Relaxed structures from a DFT study of an adlayer of SiCl on Si-terminated NbSi2(10-12)

They can include metastable forms and reference structures, such as a clean host or a free molecule. Learned potentials proposed many of the starting structures, and made any amorphous part.

A slab (Cl8Nb27Si68), relaxed in rev-vdW-DF2 with the first 45 atoms held:
103
Lattice="14.3393 0 0 -4.658 10.7008 0 0 0 25" pbc="T T F"
Si 10.837 1.617 6
Si 6.56 2.243 6.037
Si -0.275 5.184 6
Si 9.787 5.81 6.037
Si 2.952 8.751 6
Si -1.325 9.377 6.037
Si 13.782 0.504 6.487
Si 2.67 4.071 6.487
Si 5.897 7.638 6.487
Nb 8.364 0.541 6.881
Si 4.105 1.081 6.863
Nb 11.592 4.108 6.881
Si 7.332 4.648 6.863
Nb 0.479 7.674 6.881
Si 10.559 8.215 6.863
Nb 0.284 2.986 7.313
Nb 3.511 6.553 7.313
Nb 6.738 10.12 7.313
Nb 1.702 0.082 7.744
Nb 4.929 3.648 7.744
Nb 8.156 7.215 7.744
Si 9.119 3.031 7.763
Si -1.993 6.598 7.763
Si 1.234 10.165 7.763
Si 12.238 1.901 8.138
Si 1.126 5.468 8.138
Si 4.353 9.035 8.138
Si 6.803 2.023 8.588
Si 2.526 2.649 8.626
Si 10.03 5.59 8.588
Si 5.753 6.216 8.626
Si -1.082 9.157 8.588
Si 8.981 9.783 8.626
Si 9.748 0.911 9.076
Si -1.364 4.478 9.076
Si 1.863 8.045 9.076
Nb 4.331 0.947 9.47
Si 0.071 1.487 9.451
Nb 7.558 4.514 9.47
Si 3.298 5.054 9.451
Nb 10.785 8.081 9.47
Si 6.525 8.621 9.451
Nb 10.589 3.393 9.901
Nb -0.523 6.96 9.901
Nb 2.704 10.526 9.901
Nb 12.002 0.464 10.343
Si 5.075 3.43 10.328
Si 8.315 7 10.331
Si -2.803 10.561 10.324
Nb 0.894 4.053 10.36
Nb 4.115 7.614 10.382
Si 8.173 2.288 10.703
Si 11.448 5.833 10.715
Si 0.335 9.406 10.693
Si 12.826 3 11.15
Si 2.795 2.414 11.164
Si 6.021 5.99 11.169
Si 1.714 6.608 11.198
Si 9.243 9.544 11.164
Si 4.941 10.17 11.175
Si 5.72 1.295 11.647
Si 8.935 4.846 11.664
Si -2.189 8.414 11.663
Si 10.344 1.841 11.85
Nb 3.553 4.935 12.041
Si 2.523 9.12 12.036
Nb 0.323 1.34 12.071
Nb 6.756 8.527 12.1
Si -0.707 5.471 12.163
Nb 3.302 0.153 12.448
Nb 6.507 3.734 12.454
Nb 9.751 7.298 12.463
Nb 8.003 0.921 12.912
Nb 11.179 4.417 12.908
Nb 0.108 8.052 12.925
Si 12.281 0.372 13.018
Si 1.12 3.759 13.015
Si 4.324 7.429 13.057
Si 4.142 2.648 13.378
Si 7.354 6.229 13.393
Si -3.731 9.748 13.361
Si -1.208 2.928 13.6
Si 1.601 5.976 13.609
Si -2.249 6.847 13.637
Si 5.052 9.846 13.636
Si 0.973 10.493 13.668
Si 8.766 3.46 13.777
Si 2.049 1.785 14.113
Si 5.224 5.382 14.093
Si 8.446 8.979 14.09
Si 10.659 1.932 14.212
Si 2.335 8.115 14.391
Si 6.124 1.987 14.583
Si 9.36 5.636 14.605
Si -1.763 9.07 14.566
Cl 1.494 1.758 16.117
Cl 4.714 5.322 16.107
Cl 7.981 8.972 16.113
Cl 10.792 1.71 16.297
Cl 2.704 8.572 16.376
Cl 6.562 2.213 16.596
Cl 9.824 5.893 16.609
Cl -1.362 9.331 16.585

A slab (Cl8Nb27Si68), relaxed in rev-vdW-DF2 with the first 45 atoms held:
103
Lattice="14.3393 0 0 -4.658 10.7008 0 0 0 25" pbc="T T F"
Si 10.837 1.617 6
Si 6.56 2.243 6.037
Si -0.275 5.184 6
Si 9.787 5.81 6.037
Si 2.952 8.751 6
Si -1.325 9.377 6.037
Si 13.782 0.504 6.487
Si 2.67 4.071 6.487
Si 5.897 7.638 6.487
Nb 8.364 0.541 6.881
Si 4.105 1.081 6.863
Nb 11.592 4.108 6.881
Si 7.332 4.648 6.863
Nb 0.479 7.674 6.881
Si 10.559 8.215 6.863
Nb 0.284 2.986 7.313
Nb 3.511 6.553 7.313
Nb 6.738 10.12 7.313
Nb 1.702 0.082 7.744
Nb 4.929 3.648 7.744
Nb 8.156 7.215 7.744
Si 9.119 3.031 7.763
Si -1.993 6.598 7.763
Si 1.234 10.165 7.763
Si 12.238 1.901 8.138
Si 1.126 5.468 8.138
Si 4.353 9.035 8.138
Si 6.803 2.023 8.588
Si 2.526 2.649 8.626
Si 10.03 5.59 8.588
Si 5.753 6.216 8.626
Si -1.082 9.157 8.588
Si 8.981 9.783 8.626
Si 9.748 0.911 9.076
Si -1.364 4.478 9.076
Si 1.863 8.045 9.076
Nb 4.331 0.947 9.47
Si 0.071 1.487 9.451
Nb 7.558 4.514 9.47
Si 3.298 5.054 9.451
Nb 10.785 8.081 9.47
Si 6.525 8.621 9.451
Nb 10.589 3.393 9.901
Nb -0.523 6.96 9.901
Nb 2.704 10.526 9.901
Nb 11.998 0.476 10.336
Si 5.091 3.436 10.31
Si 8.315 6.999 10.326
Si -2.814 10.563 10.336
Nb 0.897 4.058 10.354
Nb 4.11 7.614 10.379
Si 8.235 2.28 10.691
Si 11.458 5.842 10.682
Si 0.328 9.408 10.689
Si 2.8 2.43 11.146
Si 12.832 2.964 11.15
Si 6.008 5.984 11.146
Si 1.718 6.625 11.202
Si 9.217 9.567 11.2
Si 4.94 10.171 11.165
Si 5.71 1.3 11.625
Si -2.154 8.428 11.625
Si 8.92 4.848 11.651
Nb 3.545 4.945 12.042
Nb 6.745 8.484 12.043
Si 2.504 9.11 12.018
Nb 0.374 1.355 12.158
Si 10.399 1.989 12.189
Si -0.696 5.496 12.169
Nb 6.524 3.744 12.427
Nb 3.3 0.175 12.454
Nb 9.76 7.303 12.464
Nb 7.938 0.912 12.851
Nb 11.187 4.535 12.857
Nb 0.102 8.053 12.928
Si 11.895 0.224 13.003
Si 1.127 3.805 12.996
Si 4.349 7.523 13.07
Si 4.258 2.68 13.316
Si 7.356 6.158 13.341
Si -3.699 9.677 13.431
Si -1.187 3.142 13.581
Si 1.628 6.025 13.626
Si -2.235 6.917 13.629
Si 5.091 9.964 13.647
Si 8.865 3.283 13.662
Si 0.971 10.481 13.663
Si 2.216 1.895 14.104
Si 5.192 5.421 14.063
Si 8.33 8.741 14.12
Si 13.692 0.485 14.424
Si 2.342 8.172 14.394
Si 6.171 1.949 14.577
Si 9.327 5.478 14.558
Si -1.688 9.152 14.58
Cl 7.586 8.411 16.049
Cl 4.742 5.334 16.088
Cl 2.094 2.098 16.168
Cl 13.272 1.028 16.377
Cl 2.715 8.595 16.387
Cl 6.567 2.231 16.588
Cl 9.772 5.7 16.574
Cl -1.363 9.382 16.612

A slab (Cl10Nb27Si70), relaxed in rev-vdW-DF2 with the first 45 atoms held:
107
Lattice="14.3393 0 0 -4.658 10.7008 0 0 0 25" pbc="T T F"
Si 10.837 1.617 6
Si 6.56 2.243 6.037
Si -0.275 5.184 6
Si 9.787 5.81 6.037
Si 2.952 8.751 6
Si -1.325 9.377 6.037
Si 13.782 0.504 6.487
Si 2.67 4.071 6.487
Si 5.897 7.638 6.487
Nb 8.364 0.541 6.881
Si 4.105 1.081 6.863
Nb 11.592 4.108 6.881
Si 7.332 4.648 6.863
Nb 0.479 7.674 6.881
Si 10.559 8.215 6.863
Nb 0.284 2.986 7.313
Nb 3.511 6.553 7.313
Nb 6.738 10.12 7.313
Nb 1.702 0.082 7.744
Nb 4.929 3.648 7.744
Nb 8.156 7.215 7.744
Si 9.119 3.031 7.763
Si -1.993 6.598 7.763
Si 1.234 10.165 7.763
Si 12.238 1.901 8.138
Si 1.126 5.468 8.138
Si 4.353 9.035 8.138
Si 6.803 2.023 8.588
Si 2.526 2.649 8.626
Si 10.03 5.59 8.588
Si 5.753 6.216 8.626
Si -1.082 9.157 8.588
Si 8.981 9.783 8.626
Si 9.748 0.911 9.076
Si -1.364 4.478 9.076
Si 1.863 8.045 9.076
Nb 4.331 0.947 9.47
Si 0.071 1.487 9.451
Nb 7.558 4.514 9.47
Si 3.298 5.054 9.451
Nb 10.785 8.081 9.47
Si 6.525 8.621 9.451
Nb 10.589 3.393 9.901
Nb -0.523 6.96 9.901
Nb 2.704 10.526 9.901
Si 5.107 3.433 10.331
Si 8.305 6.998 10.323
Si -2.783 10.572 10.335
Nb 12.007 0.498 10.381
Nb 0.899 4.065 10.356
Nb 4.124 7.633 10.365
Si 8.198 2.302 10.712
Si 11.451 5.835 10.719
Si 0.363 9.397 10.689
Si 2.812 2.422 11.146
Si 12.827 2.987 11.105
Si 5.977 5.933 11.178
Si 1.735 6.654 11.181
Si 9.255 9.571 11.15
Si 4.948 10.23 11.22
Si 5.703 1.276 11.622
Si -2.194 8.429 11.637
Si 8.921 4.875 11.683
Nb 0.386 1.391 12.025
Si 10.376 1.897 12.045
Nb 3.547 4.962 12.002
Nb 6.769 8.558 12.082
Si 2.564 9.054 12.108
Si -0.667 5.521 12.164
Nb 9.734 7.336 12.438
Nb 3.358 0.177 12.505
Nb 6.532 3.696 12.603
Nb 7.946 0.932 12.862
Nb 11.188 4.422 12.905
Nb 0.041 8.037 12.866
Si 1.268 3.859 13.004
Si 4.548 7.229 12.988
Si 12.439 0.418 13.078
Si 4.121 2.736 13.288
Si 7.277 6.342 13.261
Si -3.82 9.832 13.346
Si -0.987 3.214 13.451
Si 1.756 6.18 13.581
Si -2.295 6.864 13.625
Si 1.042 10.286 13.692
Si 8.923 3.295 13.765
Si 5.032 9.829 13.75
Si 2.037 1.831 14.095
Si 8.436 8.937 14.122
Si 6.046 1.779 14.517
Si -1.874 9.069 14.526
Si 11.541 2.064 14.648
Si 9.629 5.724 14.59
Si 7.318 4.714 14.905
Si 9.365 1.228 15.034
Si 3.842 8.275 15.007
Si 1.517 8.139 15.088
Cl 1.614 1.935 16.117
Cl 7.991 8.919 16.142
Cl 12.448 2.132 16.543
Cl 5.699 1.773 16.561
Cl 10.232 6.058 16.56
Cl -1.743 9.441 16.555
Cl 4.657 7.45 16.709
Cl 6.861 4.892 16.899
Cl 9.006 0.773 17.021
Cl 0.961 7.474 16.975

A slab (Cl12Nb27Si72), relaxed in rev-vdW-DF2 with the first 45 atoms held:
111
Lattice="14.3393 0 0 -4.658 10.7008 0 0 0 25" pbc="T T F"
Si 10.837 1.617 6
Si 6.56 2.243 6.037
Si -0.275 5.184 6
Si 9.787 5.81 6.037
Si 2.952 8.751 6
Si -1.325 9.377 6.037
Si 13.782 0.504 6.487
Si 2.67 4.071 6.487
Si 5.897 7.638 6.487
Nb 8.364 0.541 6.881
Si 4.105 1.081 6.863
Nb 11.592 4.108 6.881
Si 7.332 4.648 6.863
Nb 0.479 7.674 6.881
Si 10.559 8.215 6.863
Nb 0.284 2.986 7.313
Nb 3.511 6.553 7.313
Nb 6.738 10.12 7.313
Nb 1.702 0.082 7.744
Nb 4.929 3.648 7.744
Nb 8.156 7.215 7.744
Si 9.119 3.031 7.763
Si -1.993 6.598 7.763
Si 1.234 10.165 7.763
Si 12.238 1.901 8.138
Si 1.126 5.468 8.138
Si 4.353 9.035 8.138
Si 6.803 2.023 8.588
Si 2.526 2.649 8.626
Si 10.03 5.59 8.588
Si 5.753 6.216 8.626
Si -1.082 9.157 8.588
Si 8.981 9.783 8.626
Si 9.748 0.911 9.076
Si -1.364 4.478 9.076
Si 1.863 8.045 9.076
Nb 4.331 0.947 9.47
Si 0.071 1.487 9.451
Nb 7.558 4.514 9.47
Si 3.298 5.054 9.451
Nb 10.785 8.081 9.47
Si 6.525 8.621 9.451
Nb 10.589 3.393 9.901
Nb -0.523 6.96 9.901
Nb 2.704 10.526 9.901
Si 5.106 3.424 10.334
Nb 0.891 4.058 10.344
Si 8.308 6.987 10.311
Si -2.799 10.583 10.349
Nb 12.008 0.507 10.4
Nb 4.125 7.632 10.372
Si 8.217 2.291 10.714
Si 11.423 5.854 10.685
Si 0.366 9.394 10.688
Si 2.796 2.42 11.128
Si 9.256 9.556 11.137
Si 12.835 3.083 11.232
Si 5.99 5.923 11.151
Si 4.945 10.242 11.208
Si 1.731 6.649 11.306
Si 5.692 1.275 11.605
Si -2.171 8.467 11.638
Si 8.905 4.853 11.667
Nb 3.595 4.958 11.961
Si -0.739 5.488 12.021
Nb 0.317 1.4 12.059
Si 10.397 1.941 12.099
Nb 6.756 8.523 12.055
Si 2.58 9 12.146
Nb 9.754 7.299 12.414
Nb 3.323 0.225 12.531
Nb 6.552 3.679 12.598
Nb 7.929 0.936 12.878
Si 1.331 3.938 12.928
Nb 11.161 4.52 12.879
Nb 0.037 8.086 12.914
Si 4.602 7.218 13.025
Si 12.407 0.198 13.08
Si 7.294 6.31 13.223
Si 4.043 2.769 13.273
Si -3.863 9.814 13.376
Si 1.03 10.351 13.563
Si -2.316 6.943 13.701
Si 4.993 9.819 13.73
Si 12.993 2.781 13.759
Si 8.951 3.299 13.816
Si 1.919 1.874 14.097
Si 8.418 8.745 14.095
Si 0.413 5.785 14.241
Si 2.861 5.667 14.309
Si 5.928 1.814 14.482
Si 9.517 5.777 14.567
Si -1.882 9.135 14.589
Si 7.271 4.693 14.895
Si -1.585 4.851 15.017
Si 1.516 7.908 15.046
Si 9.373 1.26 15.09
Si 11.712 1.333 15.069
Si 3.816 8.285 15.078
Cl 7.777 8.54 16.041
Cl 1.409 1.899 16.1
Cl 3.472 4.715 16.055
Cl 5.561 1.765 16.522
Cl 10.016 6.216 16.539
Cl -1.788 9.473 16.626
Cl 12.464 0.92 16.949
Cl 6.828 4.917 16.887
Cl 4.616 7.801 16.919
Cl 8.783 0.807 17.026
Cl -1.635 4.417 17.037
Cl 0.976 7.559 17.034

A slab (Cl12Nb27Si72), relaxed in rev-vdW-DF2 with the first 45 atoms held:
111
Lattice="14.3393 0 0 -4.658 10.7008 0 0 0 25" pbc="T T F"
Si 10.837 1.617 6
Si 6.56 2.243 6.037
Si -0.275 5.184 6
Si 9.787 5.81 6.037
Si 2.952 8.751 6
Si -1.325 9.377 6.037
Si 13.782 0.504 6.487
Si 2.67 4.071 6.487
Si 5.897 7.638 6.487
Nb 8.364 0.541 6.881
Si 4.105 1.081 6.863
Nb 11.592 4.108 6.881
Si 7.332 4.648 6.863
Nb 0.479 7.674 6.881
Si 10.559 8.215 6.863
Nb 0.284 2.986 7.313
Nb 3.511 6.553 7.313
Nb 6.738 10.12 7.313
Nb 1.702 0.082 7.744
Nb 4.929 3.648 7.744
Nb 8.156 7.215 7.744
Si 9.119 3.031 7.763
Si -1.993 6.598 7.763
Si 1.234 10.165 7.763
Si 12.238 1.901 8.138
Si 1.126 5.468 8.138
Si 4.353 9.035 8.138
Si 6.803 2.023 8.588
Si 2.526 2.649 8.626
Si 10.03 5.59 8.588
Si 5.753 6.216 8.626
Si -1.082 9.157 8.588
Si 8.981 9.783 8.626
Si 9.748 0.911 9.076
Si -1.364 4.478 9.076
Si 1.863 8.045 9.076
Nb 4.331 0.947 9.47
Si 0.071 1.487 9.451
Nb 7.558 4.514 9.47
Si 3.298 5.054 9.451
Nb 10.785 8.081 9.47
Si 6.525 8.621 9.451
Nb 10.589 3.393 9.901
Nb -0.523 6.96 9.901
Nb 2.704 10.526 9.901
Si 5.081 3.428 10.33
Si 8.309 6.995 10.33
Si -2.804 10.562 10.331
Nb 12.008 0.502 10.41
Nb 0.896 4.069 10.41
Nb 4.123 7.636 10.41
Si 8.244 2.272 10.678
Si 11.471 5.839 10.678
Si 0.359 9.406 10.678
Si 2.79 2.396 11.134
Si 6.018 5.963 11.134
Si 9.245 9.53 11.134
Si 12.818 3.097 11.228
Si 1.706 6.664 11.228
Si 4.933 10.231 11.228
Si 5.708 1.292 11.607
Si 8.935 4.859 11.608
Si -2.177 8.426 11.608
Nb 0.319 1.39 12.046
Nb 3.547 4.957 12.046
Nb 6.774 8.524 12.045
Si 10.4 1.974 12.11
Si -0.713 5.541 12.11
Si 2.515 9.108 12.11
Nb 3.337 0.142 12.454
Nb 6.564 3.708 12.454
Nb 9.791 7.275 12.454
Nb 7.939 0.995 12.89
Nb 11.166 4.562 12.89
Nb 0.053 8.129 12.89
Si 12.418 0.208 13.09
Si 1.305 3.775 13.09
Si 4.533 7.343 13.09
Si 4.048 2.665 13.311
Si 7.275 6.232 13.312
Si -3.837 9.799 13.312
Si 13.026 2.853 13.742
Si 8.887 3.313 13.706
Si 1.914 6.42 13.742
Si -2.225 6.88 13.705
Si 5.142 9.988 13.742
Si 1.003 10.446 13.705
Si 1.957 1.63 14.074
Si 5.185 5.197 14.075
Si 8.412 8.764 14.074
Si 5.985 1.935 14.557
Si 9.213 5.502 14.557
Si -1.899 9.069 14.557
Si 11.728 1.391 15.049
Si 0.615 4.957 15.048
Si 3.844 8.525 15.049
Si 9.388 1.343 15.109
Si -1.724 4.909 15.109
Si 1.504 8.476 15.108
Cl 1.489 1.476 16.071
Cl 4.718 5.043 16.072
Cl 7.942 8.609 16.071
Cl 5.862 2.018 16.621
Cl 9.094 5.588 16.622
Cl -2.019 9.155 16.622
Cl 12.505 1.016 16.926
Cl 1.394 4.583 16.925
Cl 4.62 8.151 16.926
Cl 8.913 0.948 17.084
Cl 12.141 4.513 17.084
Cl 1.028 8.079 17.084

A slab (Cl12Nb27Si72), relaxed in rev-vdW-DF2 with the first 45 atoms held:
111
Lattice="14.3393 0 0 -4.658 10.7008 0 0 0 25" pbc="T T F"
Si 10.837 1.617 6
Si 6.56 2.243 6.037
Si -0.275 5.184 6
Si 9.787 5.81 6.037
Si 2.952 8.751 6
Si -1.325 9.377 6.037
Si 13.782 0.504 6.487
Si 2.67 4.071 6.487
Si 5.897 7.638 6.487
Nb 8.364 0.541 6.881
Si 4.105 1.081 6.863
Nb 11.592 4.108 6.881
Si 7.332 4.648 6.863
Nb 0.479 7.674 6.881
Si 10.559 8.215 6.863
Nb 0.284 2.986 7.313
Nb 3.511 6.553 7.313
Nb 6.738 10.12 7.313
Nb 1.702 0.082 7.744
Nb 4.929 3.648 7.744
Nb 8.156 7.215 7.744
Si 9.119 3.031 7.763
Si -1.993 6.598 7.763
Si 1.234 10.165 7.763
Si 12.238 1.901 8.138
Si 1.126 5.468 8.138
Si 4.353 9.035 8.138
Si 6.803 2.023 8.588
Si 2.526 2.649 8.626
Si 10.03 5.59 8.588
Si 5.753 6.216 8.626
Si -1.082 9.157 8.588
Si 8.981 9.783 8.626
Si 9.748 0.911 9.076
Si -1.364 4.478 9.076
Si 1.863 8.045 9.076
Nb 4.331 0.947 9.47
Si 0.071 1.487 9.451
Nb 7.558 4.514 9.47
Si 3.298 5.054 9.451
Nb 10.785 8.081 9.47
Si 6.525 8.621 9.451
Nb 10.589 3.393 9.901
Nb -0.523 6.96 9.901
Nb 2.704 10.526 9.901
Nb 12.004 0.486 10.343
Si 5.091 3.442 10.34
Si 8.345 6.969 10.324
Nb 4.118 7.613 10.338
Si -2.807 10.556 10.321
Nb 0.892 4.069 10.406
Si 8.237 2.291 10.684
Si 11.45 5.847 10.718
Si 0.343 9.405 10.671
Si 2.789 2.435 11.14
Si 12.821 3.083 11.157
Si 6.02 5.995 11.158
Si 1.714 6.63 11.229
Si 9.244 9.545 11.164
Si 4.952 10.167 11.164
Si 5.716 1.308 11.605
Si -2.17 8.425 11.642
Si 8.915 4.813 11.728
Nb 0.301 1.373 12.044
Nb 6.833 8.492 11.995
Nb 3.582 4.966 12.072
Si 2.524 9.088 12.077
Si 10.384 1.925 12.176
Si -0.749 5.562 12.177
Nb 3.322 0.182 12.406
Nb 6.516 3.739 12.499
Nb 9.784 7.294 12.478
Nb 7.935 0.891 12.836
Nb 11.156 4.438 12.917
Si 4.458 7.531 12.95
Nb 0.097 8.12 12.883
Si 12.169 0.304 13.003
Si 1.191 3.79 13.075
Si 4.075 2.657 13.302
Si 7.472 6.228 13.293
Si -3.742 9.781 13.371
Si 12.845 2.605 13.53
Si 5.329 9.946 13.586
Si 0.927 10.474 13.647
Si 1.999 6.441 13.707
Si 8.844 3.145 13.763
Si -2.108 6.796 13.931
Si 1.932 1.666 14.063
Si 5.316 5.535 14.069
Si 8.435 9.009 14.072
Si 6.073 1.9 14.533
Si -1.739 9.127 14.535
Si 9.589 6.021 14.791
Si 1.911 8.514 14.986
Si 0.776 4.986 15.102
Si 3.547 10.239 15.05
Si 11.538 3.688 15.572
Si 9.266 4 15.893
Si -1.406 5.522 15.876
Cl 1.272 1.365 15.998
Cl 7.521 8.986 15.954
Cl 5.052 5.716 16.112
Cl 12.198 1.888 16.471
Cl 10.165 7.201 16.473
Cl -1.35 9.541 16.528
Cl 5.95 2.109 16.585
Cl 1.94 4.416 16.72
Cl 1.623 7.92 16.953
Cl 4.169 10.688 16.973
Cl 8.4 4.081 17.781
Cl -1.212 6.152 17.843

A slab (Cl12Nb27Si72), relaxed in rev-vdW-DF2 with the first 45 atoms held:
111
Lattice="14.3393 0 0 -4.658 10.7008 0 0 0 25" pbc="T T F"
Si 10.837 1.617 6
Si 6.56 2.243 6.037
Si -0.275 5.184 6
Si 9.787 5.81 6.037
Si 2.952 8.751 6
Si -1.325 9.377 6.037
Si 13.782 0.504 6.487
Si 2.67 4.071 6.487
Si 5.897 7.638 6.487
Nb 8.364 0.541 6.881
Si 4.105 1.081 6.863
Nb 11.592 4.108 6.881
Si 7.332 4.648 6.863
Nb 0.479 7.674 6.881
Si 10.559 8.215 6.863
Nb 0.284 2.986 7.313
Nb 3.511 6.553 7.313
Nb 6.738 10.12 7.313
Nb 1.702 0.082 7.744
Nb 4.929 3.648 7.744
Nb 8.156 7.215 7.744
Si 9.119 3.031 7.763
Si -1.993 6.598 7.763
Si 1.234 10.165 7.763
Si 12.238 1.901 8.138
Si 1.126 5.468 8.138
Si 4.353 9.035 8.138
Si 6.803 2.023 8.588
Si 2.526 2.649 8.626
Si 10.03 5.59 8.588
Si 5.753 6.216 8.626
Si -1.082 9.157 8.588
Si 8.981 9.783 8.626
Si 9.748 0.911 9.076
Si -1.364 4.478 9.076
Si 1.863 8.045 9.076
Nb 4.331 0.947 9.47
Si 0.071 1.487 9.451
Nb 7.558 4.514 9.47
Si 3.298 5.054 9.451
Nb 10.785 8.081 9.47
Si 6.525 8.621 9.451
Nb 10.589 3.393 9.901
Nb -0.523 6.96 9.901
Nb 2.704 10.526 9.901
Nb 12.002 0.489 10.329
Si 8.301 6.994 10.326
Si -2.791 10.559 10.319
Si 5.082 3.436 10.356
Nb 0.895 4.058 10.396
Nb 4.124 7.633 10.411
Si 8.245 2.265 10.682
Si 11.449 5.845 10.7
Si 0.355 9.405 10.682
Si 6.006 5.951 11.132
Si 9.245 9.553 11.142
Si 2.797 2.402 11.152
Si 12.826 3.096 11.197
Si 1.707 6.664 11.249
Si 4.936 10.205 11.243
Si 5.729 1.3 11.619
Si 8.97 4.859 11.614
Si -2.199 8.426 11.621
Nb 0.316 1.378 11.994
Si 10.442 1.977 12.102
Nb 3.502 4.94 12.087
Si -0.722 5.517 12.13
Nb 6.805 8.537 12.061
Si 2.51 9.1 12.099
Nb 3.339 0.141 12.45
Nb 6.603 3.733 12.495
Nb 9.734 7.308 12.452
Si 12.324 0.287 12.918
Nb 7.959 1.006 12.899
Nb 11.198 4.547 12.937
Nb 0.043 8.107 12.886
Si 1.163 3.744 13.083
Si 4.529 7.361 13.056
Si 7.238 6.263 13.281
Si -3.749 9.795 13.303
Si 3.999 2.659 13.377
Si 12.933 2.533 13.673
Si 8.925 3.273 13.729
Si -2.288 6.923 13.652
Si 1.029 10.412 13.711
Si 1.736 6.266 13.781
Si 5.292 10.203 13.776
Si 1.882 1.614 14.06
Si 5.141 5.199 14.086
Si 8.508 8.974 14.088
Si 9.171 5.501 14.524
Si 5.956 1.926 14.559
Si -1.809 9.092 14.561
Si 3.934 8.662 14.931
Si 0.363 4.813 15.101
Si 1.604 8.397 15.077
Si 9.793 1.493 15.204
Si -2 4.811 15.424
Si 11.928 2.526 15.802
Cl 1.172 1.371 15.982
Cl 4.72 5.077 16.093
Cl 8.126 9.033 16.117
Cl 5.93 2.027 16.624
Cl 8.855 5.557 16.577
Cl -1.641 9.491 16.574
Cl 4.787 8.234 16.769
Cl 1.335 4.457 16.903
Cl 9.005 0.963 17.049
Cl -2.226 6.092 17.075
Cl 1.192 7.965 17.058
Cl 12.499 1.642 17.594

A slab (Cl13Nb27Si73), relaxed in rev-vdW-DF2 with the first 45 atoms held:
113
Lattice="14.3393 0 0 -4.658 10.7008 0 0 0 25" pbc="T T F"
Si 10.837 1.617 6
Si 6.56 2.243 6.037
Si -0.275 5.184 6
Si 9.787 5.81 6.037
Si 2.952 8.751 6
Si -1.325 9.377 6.037
Si 13.782 0.504 6.487
Si 2.67 4.071 6.487
Si 5.897 7.638 6.487
Nb 8.364 0.541 6.881
Si 4.105 1.081 6.863
Nb 11.592 4.108 6.881
Si 7.332 4.648 6.863
Nb 0.479 7.674 6.881
Si 10.559 8.215 6.863
Nb 0.284 2.986 7.313
Nb 3.511 6.553 7.313
Nb 6.738 10.12 7.313
Nb 1.702 0.082 7.744
Nb 4.929 3.648 7.744
Nb 8.156 7.215 7.744
Si 9.119 3.031 7.763
Si -1.993 6.598 7.763
Si 1.234 10.165 7.763
Si 12.238 1.901 8.138
Si 1.126 5.468 8.138
Si 4.353 9.035 8.138
Si 6.803 2.023 8.588
Si 2.526 2.649 8.626
Si 10.03 5.59 8.588
Si 5.753 6.216 8.626
Si -1.082 9.157 8.588
Si 8.981 9.783 8.626
Si 9.748 0.911 9.076
Si -1.364 4.478 9.076
Si 1.863 8.045 9.076
Nb 4.331 0.947 9.47
Si 0.071 1.487 9.451
Nb 7.558 4.514 9.47
Si 3.298 5.054 9.451
Nb 10.785 8.081 9.47
Si 6.525 8.621 9.451
Nb 10.589 3.393 9.901
Nb -0.523 6.96 9.901
Nb 2.704 10.526 9.901
Si 8.309 6.985 10.305
Si -2.8 10.565 10.334
Nb 12.003 0.506 10.392
Si 5.101 3.433 10.358
Nb 0.897 4.064 10.408
Nb 4.118 7.627 10.406
Si 8.23 2.283 10.706
Si 11.461 5.844 10.684
Si 0.36 9.403 10.676
Si 2.79 2.392 11.132
Si 5.976 5.943 11.137
Si 9.255 9.566 11.129
Si 12.825 3.094 11.223
Si 1.709 6.661 11.223
Si 4.927 10.238 11.216
Si 5.719 1.282 11.61
Si 8.927 4.843 11.631
Si -2.166 8.438 11.595
Nb 3.524 4.94 12.047
Nb 6.758 8.542 12.023
Nb 0.31 1.384 12.053
Si 10.408 1.94 12.102
Si -0.702 5.528 12.118
Si 2.524 9.086 12.112
Nb 3.355 0.146 12.448
Nb 9.785 7.312 12.381
Nb 6.573 3.704 12.605
Nb 7.95 0.967 12.895
Nb 11.157 4.517 12.872
Nb 0.054 8.109 12.877
Si 12.381 0.193 13.069
Si 1.285 3.767 13.106
Si 4.566 7.368 13.108
Si 7.413 6.363 13.157
Si 4.038 2.634 13.305
Si -3.846 9.809 13.361
Si 12.991 2.76 13.748
Si -2.226 6.893 13.654
Si 1.015 10.371 13.683
Si 8.954 3.315 13.795
Si 1.845 6.343 13.759
Si 5.144 9.972 13.766
Si 1.943 1.62 14.08
Si 8.417 8.76 14.061
Si 4.92 5.213 14.177
Si 9.607 5.897 14.541
Si -1.888 9.091 14.548
Si 5.964 1.819 14.558
Si 7.38 4.779 14.919
Si 11.708 1.303 15.079
Si 9.352 1.353 15.138
Si -1.827 4.793 15.084
Si 0.507 4.918 15.102
Si 1.525 8.415 15.105
Si 3.859 8.517 15.099
Cl 7.583 8.472 15.932
Cl 4.021 4.826 16.005
Cl 1.49 1.525 16.084
Cl 10.074 6.587 16.45
Cl 5.667 1.801 16.61
Cl -1.896 9.272 16.605
Cl 12.532 0.778 16.9
Cl 11.962 4.108 16.973
Cl 7.179 4.839 16.971
Cl 4.532 7.979 16.981
Cl 8.857 0.944 17.109
Cl 1.032 4.566 17.077
Cl 1.029 8.029 17.077
